Relaxed structures: amorphous Si62Al22Ca16 oxynitride with 46% N

A learned potential made each cell by melting and quenching, and DFT then relaxed it at 0 K.

A cell of the glass, with its volume free (Al9Ca7N27O32Si26), relaxed in r2SCAN+rVV10:
101
Lattice="10.7041 0 0 0 10.7041 0 0 0 10.7041" pbc="T T T"
Si 9.767 2.918 0.191
O 9.655 9.623 0.322
Si 6.159 10.636 0.308
N 1.148 0.638 0.545
Ca 2.913 7.241 0.54
O 5.225 9.269 0.488
Si 0.561 9.731 0.494
Si 6.089 7.847 0.553
O 5.331 3.794 0.701
N 0.645 6.078 0.74
N 4.919 1.142 0.759
N 0.63 3.186 0.962
N 9.402 1.711 1.4
Si 0.953 4.717 1.615
Ca 8.773 6.124 1.651
Si 0.46 1.639 1.771
N 6.94 10.699 1.912
O 2.546 4.888 1.986
O 0.945 9.035 1.976
Ca 2.97 10.622 1.978
O 6.366 7.581 2.135
Si 5.869 3.806 2.241
Si 8.072 1.279 2.349
Si 5.628 1.099 2.416
N 6.77 2.39 2.569
O 10.675 4.907 2.948
N 6.807 4.978 3.016
O 9.411 7.821 3.006
N 1.272 1.213 3.127
N 4.459 3.526 3.344
Si 0.191 8.353 3.3
Si 3.313 4.719 3.399
Al 5.935 6.51 3.464
O 4.084 6.229 3.553
O 3.52 8.984 3.604
Ca 7.617 9.135 3.713
O 8.54 0.706 3.844
N 4.621 0.875 3.779
N 1.221 7.145 3.964
Si 0.654 5.57 4.282
Al 2.996 7.493 4.317
O 0.075 9.625 4.347
Si 0.958 0.361 4.498
O 8.895 3.138 4.523
Al 7.249 3.792 4.506
N 2.078 4.631 4.597
Si 4.677 2.431 4.735
O 6.439 7.458 4.788
Al 3.853 10.237 4.809
Si 9.014 1.683 5.147
O 10.567 1.174 5.421
N 2.241 0.014 5.523
N 6.133 2.676 5.469
O 10.382 5.286 5.525
O 7.545 4.998 5.78
N 3.392 2.612 5.967
O 3.396 7.405 6.045
Si 2.293 3.88 6.103
O 7.692 9.428 6.06
O 4.847 9.731 6.194
Si 8.987 5.367 6.368
Al 7.17 7.77 6.356
O 8.46 1.3 6.601
Ca 9.727 10.005 6.561
Al 2.37 1.274 6.804
N 8.787 6.988 6.814
O 1.068 2.946 6.986
Si 4.462 8.37 7.017
O 2.435 5.114 7.171
Ca 6.597 0.383 7.348
O 0.624 7.751 7.428
Ca 6.297 3.711 7.494
Al 2.261 7.056 7.532
N 5.806 7.538 7.621
N 9.23 4.255 7.738
Si 9.817 7.521 8.01
Si 10.649 3.423 8.145
N 3.274 8.561 8.172
O 4.663 5.124 8.423
N 2.135 0.58 8.485
O 9.22 8.966 8.589
Al 3.021 4.6 8.888
O 7.151 5.566 8.86
Si 5.654 6.353 8.898
Si 2.313 9.672 8.891
O 5.685 2.269 9.085
O 0.87 4.415 9.079
Si 8.667 5.103 9.208
O 10.465 2.259 9.34
O 2.196 6.305 9.276
N 9.823 6.424 9.281
N 7.237 10.512 9.736
Si 0.636 5.896 9.828
Al 1.741 1.775 9.902
N 3.139 3.024 9.857
Si 8.403 9.341 10.006
N 1.588 8.926 10.168
Si 4.752 2.589 10.366
N 5.162 6.76 10.442
N 8.804 4.215 10.609
O 7.659 8.001 10.679

A cell of the glass, with its volume free (Al9Ca7N27O32Si26), relaxed in r2SCAN+rVV10:
101
Lattice="10.8171 0 0 0 10.8171 0 0 0 10.8171" pbc="T T T"
O 0.378 9.265 0.005
Al 1.845 1.191 0.159
O 5.718 1.082 0.283
O 10.328 4.954 0.325
Si 9.706 6.36 0.866
O 9.811 0.486 0.997
N 3.103 5.168 1.008
Si 1.256 8.212 1.012
Si 5.521 0.128 1.548
O 8.301 6.206 1.533
Si 4.359 8.115 1.455
N 5.633 9.255 1.458
N 2.736 8.886 1.588
O 8.485 8.851 1.717
N 1.557 0.604 1.785
N 0.02 7.282 1.834
Ca 1.091 4.278 1.949
Si 10.771 0.387 2.305
O 4.101 0.46 2.252
Si 3.856 5.524 2.462
Si 2.714 10.412 2.477
O 6.833 0.312 2.579
N 4.629 7.014 2.673
Al 7.024 9.249 2.691
Si 9.761 8.289 2.763
O 4.791 4.27 3.016
N 10.752 9.65 3.104
N 10.398 1.611 3.374
O 10.028 4.361 3.367
O 7.889 2.854 3.493
Ca 7.922 5.521 3.617
O 2.621 5.497 3.703
Al 6.935 1.475 3.887
Si 9.463 2.964 3.862
O 9.036 7.578 3.98
N 2.522 10.129 4.108
O 5.339 1.998 4.242
O 6.706 9.156 4.38
Si 4.97 3.564 4.47
Si 0.968 9.594 4.563
Ca 3.875 8.176 4.677
Si 0.098 1.409 5.018
O 6.219 4.383 5.118
O 1.582 1.991 5.162
Si 2.856 5.121 5.289
Ca 3.688 0.878 5.356
O 7.403 0.75 5.477
N 3.624 3.587 5.461
N 1.109 8.231 5.498
O 0.127 10.7 5.509
N 9.657 2.431 5.571
Si 6.731 9.807 5.895
O 8.266 5.495 6.006
O 3.897 6.234 5.968
Ca 9.46 7.363 6.186
N 5.037 9.932 6.223
N 1.55 4.869 6.313
Al 2.05 3.099 6.422
Si 8.37 1.798 6.468
Si 7.022 4.644 6.547
N 7.915 9.216 6.898
O 7.489 3.065 7.028
Si 1.137 8.628 7.133
Si 4.474 6.089 7.564
O 8.838 0.842 7.682
N 6.005 5.354 7.709
Si 4.29 9.384 7.652
N 2.491 9.849 7.655
N 1.786 2.065 7.914
Si 1.579 5.521 7.888
N 1.027 7.117 7.971
N 4.567 7.716 7.999
N 10.525 9.207 7.968
Si 8.961 9.973 7.971
Si 1.964 0.449 8.527
N 3.215 5.437 8.634
O 5.27 2.037 8.659
N 0.566 4.446 8.754
O 8.532 5.031 9.103
N 5.122 9.802 9.113
Si 0.737 2.703 9.197
Al 6.884 5.645 9.43
Al 0.184 7.95 9.371
Ca 7.296 2.595 9.476
Si 5.376 8.172 9.467
N 0.601 0.702 9.619
Al 4.916 0.667 9.58
O 9.876 2.802 9.644
Si 9.927 4.46 9.589
N 8.746 9.988 9.729
O 3.11 0.666 9.841
N 6.825 7.46 9.862
Ca 4.201 3.576 9.967
O 6.203 4.334 10.331
O 9.577 7.311 10.298
Al 3.015 6.225 10.363
Si 10.192 10.587 10.394
O 1.557 7.238 10.531
Al 8.143 8.443 10.606
O 1.628 2.885 10.652
O 4.269 7.545 10.67

A cell of the glass, with its volume free (Al9Ca6N27O31Si26), relaxed in r2SCAN+rVV10:
99
Lattice="10.5836 0 0 0 10.5836 0 0 0 10.5836" pbc="T T T"
Si 7.401 6.346 0.152
N 9.094 6.096 0.436
Si 5.41 8.313 0.553
N 4.019 1.36 0.675
N 4.574 6.759 0.676
N 2.093 10.147 0.671
O 1.471 2.859 0.768
N 10.502 8.544 0.828
Si 1.589 8.593 0.911
O 6.089 2.889 0.965
Al 1.235 1.177 1.059
Al 2.871 3.798 1.074
Ca 8.995 10.271 1.141
Si 7.593 2.396 1.247
O 2.254 5.453 1.184
Si 9.694 7.34 1.597
N 7.091 6.085 1.925
Si 3.277 6.55 1.85
Si 8.738 5.167 1.978
N 8.354 3.557 2.202
N 5.966 8.925 2.176
O 7.376 0.962 2.275
O 10.461 0.96 2.349
N 2.288 7.903 2.34
Si 3.802 1.663 2.389
O 8.525 8.307 2.401
N 3.662 3.304 2.72
Si 7.058 7.626 2.715
O 2.342 0.99 2.8
N 9.975 6.114 2.765
Si 6.232 10.504 2.955
Ca 5.845 4.384 3.135
O 4.917 0.8 3.178
O 3.874 5.946 3.22
Si 0.922 0.811 3.557
Si 2.054 8.579 3.926
O 0.829 9.821 4.016
Al 3.217 4.524 4.09
Ca 8.52 2.354 4.249
O 6.847 7.26 4.297
O 6.825 10.203 4.438
O 0.729 2.091 4.505
Al 10.562 6.006 4.478
O 3.292 9.298 4.578
O 9.726 4.352 4.734
O 1.521 4.663 4.702
O 6.617 3.084 4.964
N 1.116 7.645 5.105
Si 0.438 3.524 5.236
N 4.372 4.475 5.423
Ca 5.017 8.59 5.537
N 9.303 0.169 5.608
O 9.188 6.752 5.624
Si 7.565 7.145 5.79
Al 0.07 9.321 5.822
Si 7.684 10.296 5.904
Si 5.389 3.318 6.007
O 3.566 6.88 6.041
O 7.498 8.701 6.282
O 4.59 1.969 6.455
Si 2.062 7.164 6.562
N 10.467 2.886 6.717
N 1.034 0.059 6.757
Si 10.25 1.086 6.838
Al 4.689 5.678 6.841
N 6.622 6.22 6.774
N 6.918 0.665 7.021
O 4.454 10.142 7.106
Si 9.994 6.687 7.219
N 0.979 6.088 7.33
Al 2.715 10.277 7.317
O 10.028 8.33 7.364
Si 5.313 0.914 7.476
O 5.737 4.102 7.477
O 2.426 8.466 7.659
Si 9.543 3.826 7.875
N 9.016 5.469 7.938
O 7.946 3.358 7.97
Si 7.148 5.013 7.959
N 9.351 1.041 8.261
Al 7.502 1.595 8.551
N 4.121 6.256 8.555
O 2.772 0.402 8.918
N 5.647 1.622 9.021
Ca 0.496 9.589 9.028
Al 3.451 7.832 9.143
O 10.252 3.406 9.328
N 6.593 5.363 9.623
Si 9.742 1.853 9.681
Ca 0.887 5.451 9.88
Si 4.813 5.492 9.89
N 4.454 9.204 10.082
O 1.991 7.67 10.159
Si 4.988 2.485 10.332
N 4.13 3.972 10.291
O 0.079 0.78 10.403
N 8.234 1.774 10.427
Si 3.45 10.569 10.354
O 6.925 7.926 10.512

A cell of the glass, with its volume free (Al9Ca7N27O32Si26), relaxed in r2SCAN+rVV10:
101
Lattice="10.551 0 0 0 10.551 0 0 0 10.551" pbc="T T T"
N 5.488 8.439 0.01
O 4.259 0.335 0.141
O 9.415 0.872 0.099
O 9.761 6.584 0.094
O 4.025 5.44 0.204
Al 4.482 2.058 0.298
N 8.566 4.202 0.262
N 5.994 3.125 0.567
Si 2.566 6.008 0.709
Al 9.223 8.111 0.712
Ca 2.479 9.035 0.841
O 7.805 9.408 0.946
Al 2.256 3.185 0.983
Al 10.013 5.201 1.038
N 1.391 4.82 1.126
N 1.331 1.501 1.188
Ca 7.643 1.505 1.401
Si 6.48 8.413 1.395
O 0.149 8.519 1.608
N 3.862 2.877 2.018
Si 5.334 3.882 2.038
N 2.922 6.864 2.14
N 7.695 7.382 2.23
N 5.403 5.5 2.651
Si 1.122 0.822 2.782
O 10.195 5.652 2.811
N 5.281 8.498 2.773
Al 1.463 6.053 2.996
Si 4.37 6.908 3.03
O 1.855 9.836 2.994
O 6.195 2.924 3.075
N 10.185 0.115 3.208
Si 0.232 8.951 3.166
Al 7.055 5.96 3.306
O 4.63 0.574 3.405
O 8.379 1.881 3.519
Si 3.763 1.969 3.498
Si 7.938 8.352 3.715
N 7.3 9.99 3.66
N 2.078 1.83 3.806
Si 5.573 9.861 3.846
N 8.038 4.548 3.885
O 10.497 3.343 4.003
O 2.102 4.733 3.975
O 1.121 7.582 3.961
Si 8.772 0.397 4.143
Si 9.686 4.761 4.112
Si 7.401 3.01 4.175
N 9.51 8.414 4.224
Si 1.489 3.295 4.535
N 4.098 7.019 4.732
O 4.267 2.789 4.793
N 7.016 7.34 4.858
Ca 2.551 8.863 5.119
Al 10.469 7.385 5.535
N 10.076 5.567 5.555
Si 5.39 7.678 5.56
N 5.073 9.482 5.56
N 6.916 2.47 5.692
N 8.894 0.443 5.782
Si 5.322 2.768 6.018
Ca 2.753 5.54 6.048
O 1.825 3.388 6.086
O 9.444 3.112 6.548
O 5.166 4.335 6.514
Si 7.646 7.118 6.551
O 1.405 7.419 6.553
Si 9.334 4.69 6.816
N 8.952 8.123 6.877
Si 9.259 9.836 6.934
O 2.845 10.478 6.898
Si 4.521 10.492 6.922
O 4.857 1.529 7.009
Al 8.246 1.853 6.979
N 7.799 5.461 7.008
N 5.855 7.026 7.106
O 0.362 9.832 7.17
Si 6.154 5.286 7.445
O 8.511 0.231 8.089
Si 1.656 10.2 8.061
Ca 1.693 3.235 8.173
O 3.262 5.214 8.244
O 10.085 4.821 8.324
O 4.961 9.757 8.301
N 7.946 2.92 8.701
Ca 0.288 7.382 8.763
Ca 3.993 7.48 8.904
O 1.171 0.932 8.978
N 5.833 4.721 9.024
O 2.256 9.134 9.048
Si 9.315 3.695 9.357
Si 4.129 4.487 9.416
O 9.444 8.899 9.676
O 0.155 2.938 9.814
Al 8.363 10.249 9.788
O 6.696 0.419 9.935
N 3.311 3.051 9.875
Si 7.033 3.789 9.923
Si 5.403 9.995 9.906
O 2.108 7.053 10.162
Si 0.348 1.388 10.361

A cell of the glass, with its volume free (Al10Ca7N28O32Si26), relaxed in r2SCAN+rVV10:
103
Lattice="10.7732 0 0 0 10.7732 0 0 0 10.7732" pbc="T T T"
Ca 5.638 3.846 0.027
O 1.227 1.896 0.172
O 3.75 5.128 0.23
Si 10.259 5.053 0.17
O 6.911 6.001 0.24
O 2.272 7.06 0.254
O 4.029 1.758 0.509
Si 3.857 6.705 0.616
N 0.932 4.38 0.799
O 0.135 8.265 0.761
Al 9.467 9.239 0.808
N 5.721 10.381 0.959
O 9.38 5.869 1.296
Si 0.883 2.831 1.518
O 7.571 4.026 1.595
Si 7.808 5.658 1.629
O 8.097 8.4 1.562
O 4.256 6.9 2.142
Ca 1.738 10.217 2.053
N 10.171 2.475 2.248
O 5.467 2.96 2.187
Al 3.952 2.037 2.279
N 9.98 10.337 2.268
Si 9.291 1.129 2.394
N 7.616 1.301 2.682
N 2.114 2.295 2.675
Si 7.022 2.943 2.692
Al 6.145 10.754 2.732
N 7.266 6.34 3.105
Si 7.731 8.055 3.127
N 3.345 9.101 3.418
N 4.629 0.849 3.545
Si 3.763 7.5 3.576
N 6.576 9.253 3.734
Si 10.121 9.336 3.695
O 0.759 8.486 3.772
O 4.569 4.641 4.048
O 7.148 3.638 4.157
N 2.502 6.417 4.174
N 8.95 8.351 4.24
Si 1.82 2.177 4.381
Al 6.052 5.577 4.398
Si 3.691 10.426 4.39
Si 3.202 4.987 4.823
Si 1.123 7.221 4.784
N 4.998 7.172 4.767
O 10.247 10.6 4.783
N 2.228 0.524 4.904
O 2.648 3.445 5.008
Ca 9.199 4.681 5.013
Si 5.687 8.679 5.054
O 0.114 6.089 5.23
Ca 5.307 2.676 5.269
N 0.468 2.184 5.525
Si 0.663 0.473 5.728
N 4.651 9.836 5.725
Ca 8.241 9.986 5.778
O 6.065 4.87 6.1
O 1.493 7.972 6.295
O 8.396 6.21 6.362
O 6.641 8.355 6.422
O 3.328 5.224 6.463
Al 0.578 3.094 7.119
Ca 3.916 7.393 7.116
O 5.4 1.354 7.188
O 10.097 4.299 7.221
Si 7.563 7.232 7.198
N 0.361 10.416 7.202
Al 4.508 10.621 7.366
Si 1.411 9.123 7.505
Ca 10.51 6.5 7.554
Si 6.356 4.637 7.664
O 8.686 8.26 7.882
N 3.011 9.525 7.871
N 8.05 0.21 7.953
N 7.434 3.369 7.987
Si 3.255 4.58 7.994
Al 6.826 1.63 8.238
N 2.017 3.473 8.333
O 4.842 4.195 8.347
N 6.584 6.298 8.317
Al 9.938 0.39 8.535
N 10.584 2.101 8.584
Al 9.191 3.505 8.553
O 2.799 5.938 8.743
O 0.898 8.245 8.821
O 2.451 1.019 8.919
Si 8.204 9.536 8.941
Si 1.392 2.175 9.352
Si 2.982 10.328 9.397
N 4.738 10.474 9.415
N 6.935 8.687 9.68
O 0.245 5.949 9.781
Si 6.425 7.053 9.857
N 9.45 10.044 9.944
O 6.316 1.801 9.966
O 9.184 4.168 10.129
Al 1.935 5.382 10.315
N 4.882 7.644 10.411
Si 1.303 8.323 10.456
Si 5.523 9.255 10.482
Si 5.215 0.853 10.672
N 2.276 9.657 10.703

A cell of the glass, with its volume free (Al9Ca7N27O32Si26), relaxed in r2SCAN+rVV10:
101
Lattice="10.487 0 0 0 10.487 0 0 0 10.487" pbc="T T T"
Al 7.207 3.263 0.029
O 8.66 9.668 0.09
N 5.099 9.558 0.246
Si 9.571 5.478 0.275
Si 3.688 10.347 0.336
O 9.334 7.113 0.351
Si 4.627 2.836 0.604
O 3.316 3.858 0.604
O 8.18 4.706 0.576
O 3.796 1.4 0.912
O 4.681 7.057 1.005
Ca 1.676 2.153 1.084
Si 9.262 1.329 1.221
Al 3.218 5.631 1.187
O 0.096 0.382 1.264
O 2.483 9.681 1.272
O 0.091 5.083 1.512
O 7.483 8.083 1.61
N 5.865 3.339 1.666
Ca 6.62 5.818 1.723
O 9.869 2.672 1.954
Ca 9.957 8.782 2.045
O 8.109 0.845 2.213
O 2.574 6.987 2.389
Si 10.434 3.96 2.717
N 4.413 5.404 2.721
Si 4.396 7.123 2.874
Si 2.618 9.503 2.882
O 1.478 3.436 3.029
Si 6.903 8.626 3.064
Si 5.216 3.97 3.222
N 6.163 10.176 3.342
O 3.161 0.453 3.533
O 1.206 9.13 3.544
N 6.065 7.267 3.58
N 3.926 8.669 3.568
Si 7.687 0.441 3.72
Al 1.653 7.106 3.905
N 8.389 9.245 3.89
N 10.281 7.044 3.952
N 9.454 4.309 4.059
N 6.668 4.473 4.068
Si 4.636 10.231 4.102
N 4.108 3.128 4.164
Si 2.511 3.721 4.395
Si 7.959 3.499 4.602
N 2.11 5.379 4.642
N 8.113 1.726 4.768
Si 9.259 8.127 4.838
Si 9.752 5.743 4.961
Al 6.447 6.138 5.014
Ca 1.217 0.767 5.103
O 8.277 6.7 5.196
N 4.906 0.502 5.569
N 2.107 2.738 5.71
O 1.89 7.542 5.743
Al 4.05 2.303 5.952
O 8.059 3.753 6.224
Si 1.753 5.867 6.197
N 10.022 8.853 6.201
N 0.037 5.663 6.522
N 5.655 6.516 6.638
Al 8.276 1.918 6.699
O 5.203 3.357 6.842
Si 1.226 8.621 6.821
Si 5.961 10.444 6.8
N 7.205 9.191 6.917
N 2.045 10.045 6.912
O 6.779 1.263 7.385
Si 8.841 9.478 7.37
N 2.758 5.639 7.56
O 3.434 1.739 7.711
O 8.267 6.242 7.72
Al 6.922 7.413 7.688
N 9.298 0.562 7.786
O 9.606 2.984 7.813
Al 8.667 4.53 7.77
Si 4.488 6.088 7.765
Si 3.291 0.152 7.883
Ca 1.756 3.249 7.923
O 4.847 10.026 7.946
Al 9.962 6.776 8.078
N 1.116 7.74 8.32
Si 5.68 3.539 8.357
O 9.129 8.376 8.58
O 7.302 3.855 8.691
O 4.991 4.953 8.847
Si 9.656 1.8 8.943
Si 2.429 6.802 8.917
N 4.041 7.408 8.87
O 10.026 5.242 9.21
O 2.786 10.368 9.448
O 0.697 1.78 9.482
Ca 6.725 0.332 9.621
N 6.697 7.67 9.565
Ca 0.532 9.829 9.608
N 5.566 2.504 9.719
Si 5.09 7.989 10.131
N 8.56 1.928 10.267
O 2.13 6.15 10.348
Si 8.056 8.183 10.446
